Relaxed crystal structures

Rb2PbF6 (P-3m1), relaxed in r2SCAN+rVV10:
{"group": "P-3m1", "cell": {"a": 6.108, "c": 4.694}, "sites": [["Rb", "2d", "1/3", "2/3", 0.288], ["Pb", "1a", 0, 0, 0], ["F", "6i", 0.1657, 0.8343, 0.764]]}

RbBF4 (I-42m), relaxed in r2SCAN+rVV10:
{"group": "I-42m", "cell": {"a": 5.408, "c": 6.97}, "sites": [["Rb", "2a", 0, 0, 0], ["B", "2b", 0, 0, 0.5], ["F", "8i", 0.149, 0.149, 0.3828]]}

RbB2F7 (Cm), relaxed in r2SCAN+rVV10:
{"group": "Cm", "cell": {"a": 8.232, "b": 5.725, "c": 6.884, "beta": 110.85}, "sites": [["Rb", "2a", 0.497, 0, 0.5], ["B", "2a", 0.0487, 0, 0.2448], ["B", "2a", 0.9307, 0, 0.814], ["F", "2a", 0.9058, 0, 0.0317], ["F", "2a", -0.0383, 0, 0.382], ["F", "4b", 0.144, 0.1998, 0.258], ["F", "2a", 0.1032, 0, 0.8546], ["F", "4b", 0.8455, 0.1989, 0.7212]]}

RbB2F7 (C2), relaxed in r2SCAN+rVV10:
{"group": "I2", "cell": {"a": 4.79, "b": 5.18, "c": 10.779, "beta": 92.05}, "sites": [["Rb", "2b", 0.5, 0.745, 0], ["B", "4c", 0.1053, 0.2244, 0.128], ["F", "2a", 0, 0.3561, 0], ["F", "4c", 0.9839, 0.3675, 0.2156], ["F", "4c", 1.0168, 0.9745, 0.1209], ["F", "4c", 0.3878, 1.2536, 0.1217]]}

RbAlF4 (P4/mmm), relaxed in r2SCAN+rVV10:
{"group": "P4/mmm", "cell": {"a": 3.645, "c": 6.209}, "sites": [["Rb", "1d", 0.5, 0.5, 0.5], ["Al", "1a", 0, 0, 0], ["F", "2f", 0, 0.5, 0], ["F", "2g", 0, 0, 0.2835]]}

RbB2F7 (C2/c), relaxed in r2SCAN+rVV10:
{"group": "C2/c", "cell": {"a": 12.878, "b": 4.775, "c": 9.966, "beta": 100.11}, "sites": [["Rb", "4c", 0.25, 0.25, 0], ["B", "8f", 0.1078, 0.3209, 0.2595], ["F", "4e", 0, 0.4723, 0.25], ["F", "8f", 0.1351, 0.2427, 0.3936], ["F", "8f", 0.1728, 0.5262, 0.2247], ["F", "8f", 0.092, 0.1052, 0.1698]]}

RbB2F7 (P-1), relaxed in r2SCAN+rVV10:
{"group": "P-1", "cell": {"a": 5.379, "b": 5.305, "c": 9.28, "alpha": 93.07, "beta": 90.27, "gamma": 89.43}, "sites": [["Rb", "2i", 0.2347, 0.046, 0.6773], ["B", "2i", 0.7995, 0.7528, 0.9206], ["B", "2i", 0.6948, 0.4927, 0.661], ["F", "2i", 0.6472, 0.9197, 0.8572], ["F", "2i", 0.7288, 0.6805, 1.0508], ["F", "2i", 0.8352, 0.673, 0.5989], ["F", "2i", 0.7654, 0.4916, 0.8163], ["F", "2i", 0.7476, 0.2498, 0.6064], ["F", "2i", 0.0458, 0.797, 0.9058], ["F", "2i", 0.4436, 0.5442, 0.655]]}
